Relaxed crystal structures

Mg5PtIn (P4/mmm), relaxed in r2SCAN:
{"group": "P4/mmm", "cell": {"a": 4.546, "c": 7.1}, "sites": [["Mg", "1a", 0, 0, 0], ["Mg", "4i", 0, 0.5, 0.2967], ["Pt", "1b", 0, 0, 0.5], ["In", "1c", 0.5, 0.5, 0]]}

Ba5Pt2In (I4/mcm), relaxed in r2SCAN:
{"group": "I4/mcm", "cell": {"a": 8.632, "c": 16.147}, "sites": [["Ba", "4c", 0, 0, 0], ["Ba", "16l", 0.1714, 0.6714, 0.1326], ["Pt", "8h", 0.3794, 0.8794, 0], ["In", "4a", 0, 0, 0.25]]}

Ba5IrPtIn (Ima2), relaxed in r2SCAN:
{"group": "Ima2", "cell": {"a": 16.043, "b": 8.554, "c": 8.582}, "sites": [["Ba", "4b", 0.25, 0.0097, 0], ["Ba", "8c", 0.3797, 0.6676, 0.1744], ["Ba", "8c", 0.3796, 0.3232, 0.8277], ["Pt", "4b", 0.25, 0.8821, 0.3849], ["Ir", "4b", 0.25, 0.119, 0.6239], ["In", "4a", 0, 0, 0.0026]]}

Ba4CaPt2In (I4/mcm), relaxed in r2SCAN:
{"group": "I4/mcm", "cell": {"a": 8.564, "c": 16.08}, "sites": [["Ca", "4c", 0, 0, 0], ["Ba", "16l", 0.1635, 0.6635, 0.1278], ["Pt", "8h", 0.3534, 0.8534, 0], ["In", "4a", 0, 0, 0.25]]}

BaCa4Pt2In (I4/mcm), relaxed in r2SCAN:
{"group": "I4/mcm", "cell": {"a": 8.02, "c": 14.678}, "sites": [["Ba", "4c", 0, 0, 0], ["Ca", "16l", 0.1682, 0.6682, 0.1361], ["Pt", "8h", 0.3783, 0.8783, 0], ["In", "4a", 0, 0, 0.25]]}

BaCa4Pt2In (C2/m), relaxed in r2SCAN:
{"group": "C2/m", "cell": {"a": 11.19, "b": 11.463, "c": 9.123, "beta": 125.7}, "sites": [["Ba", "4i", 0.2025, 0, 0.7152], ["Ca", "4e", 0.25, 0.25, 0], ["Ca", "4i", 0.4445, 0, 0.2555], ["Ca", "8j", 0.1275, 0.17, 0.2595], ["Pt", "4g", 0, 0.3677, 0], ["Pt", "4i", 0.1216, 0, 0.9964], ["In", "4h", 0, 0.2657, 0.5]]}

Ba2Ca13Pt6In3 (C2/m), relaxed in r2SCAN:
{"group": "C2/m", "cell": {"a": 26.723, "b": 11.264, "c": 9.277, "beta": 94.82}, "sites": [["Ba", "4f", 0.25, 0.25, 0.5], ["Ba", "4i", 0.8282, 0, 0.6259], ["Ca", "4i", 0.1529, 0, 0.9601], ["Ca", "4i", 0.4881, 0, 0.2904], ["Ca", "4i", 0.0624, 0, 0.6163], ["Ca", "4i", 0.4, 0, 0.9369], ["Ca", "4i", 0.7316, 0, 0.2566], ["Ca", "8j", 0.9567, 0.173, 0.8243], ["Ca", "8j", 0.2906, 0.1693, 0.1499], ["Ca", "8j", 0.6189, 0.1668, 0.4951], ["Ca", "8j", 0.083, 0.2515, 0.8377], ["Pt", "4g", 0, 0.3758, 0], ["Pt", "8j", 0.3363, 0.3738, 0.3179], ["Pt", "4i", 0.0412, 0, 0.9205], ["Pt", "4i", 0.3769, 0, 0.2472], ["Pt", "4i", 0.7043, 0, 0.5845], ["In", "8j", 0.8357, 0.2569, 0.8426], ["In", "4h", 0, 0.249, 0.5]]}

Ba2Ca13Pt6In3 (C2/m), relaxed in PBEsol:
{"group": "C2/m", "cell": {"a": 26.424, "b": 11.15, "c": 9.157, "beta": 95.08}, "sites": [["Ba", "4f", 0.25, 0.25, 0.5], ["Ba", "4i", 0.8278, 0, 0.6259], ["Ca", "4i", 0.1535, 0, 0.9598], ["Ca", "4i", 0.4884, 0, 0.2899], ["Ca", "4i", 0.063, 0, 0.6143], ["Ca", "4i", 0.4002, 0, 0.9357], ["Ca", "4i", 0.7324, 0, 0.2577], ["Ca", "8j", 0.9566, 0.1713, 0.8236], ["Ca", "8j", 0.2904, 0.1681, 0.1504], ["Ca", "8j", 0.6191, 0.1665, 0.4945], ["Ca", "8j", 0.0829, 0.2514, 0.8375], ["Pt", "4g", 0, 0.375, 0], ["Pt", "8j", 0.336, 0.3733, 0.3194], ["Pt", "4i", 0.0416, 0, 0.92], ["Pt", "4i", 0.3768, 0, 0.2467], ["Pt", "4i", 0.705, 0, 0.584], ["In", "8j", 0.8354, 0.2568, 0.8418], ["In", "4h", 0, 0.2491, 0.5]]}

Ba2Ca13Pt6In3 (C2/m), relaxed in r2SCAN:
{"group": "C2/m", "cell": {"a": 26.443, "b": 11.343, "c": 9.326, "beta": 94.44}, "sites": [["Ca", "4f", 0.25, 0.25, 0.5], ["Ba", "4i", 0.8293, 0, 0.6285], ["Ba", "4i", 0.1606, 0, 0.9596], ["Ca", "4i", 0.4889, 0, 0.2906], ["Ca", "4i", 0.0622, 0, 0.6152], ["Ca", "4i", 0.3986, 0, 0.9409], ["Ca", "4i", 0.7311, 0, 0.282], ["Ca", "8j", 0.9563, 0.1752, 0.8261], ["Ca", "8j", 0.2899, 0.1694, 0.1598], ["Ca", "8j", 0.6213, 0.1651, 0.4916], ["Ca", "8j", 0.0824, 0.2537, 0.8323], ["Pt", "4g", 0, 0.3764, 0], ["Pt", "8j", 0.3345, 0.3665, 0.3351], ["Pt", "4i", 0.0406, 0, 0.9184], ["Pt", "4i", 0.3766, 0, 0.2509], ["Pt", "4i", 0.7081, 0, 0.587], ["In", "8j", 0.8327, 0.2658, 0.8329], ["In", "4h", 0, 0.2493, 0.5]]}
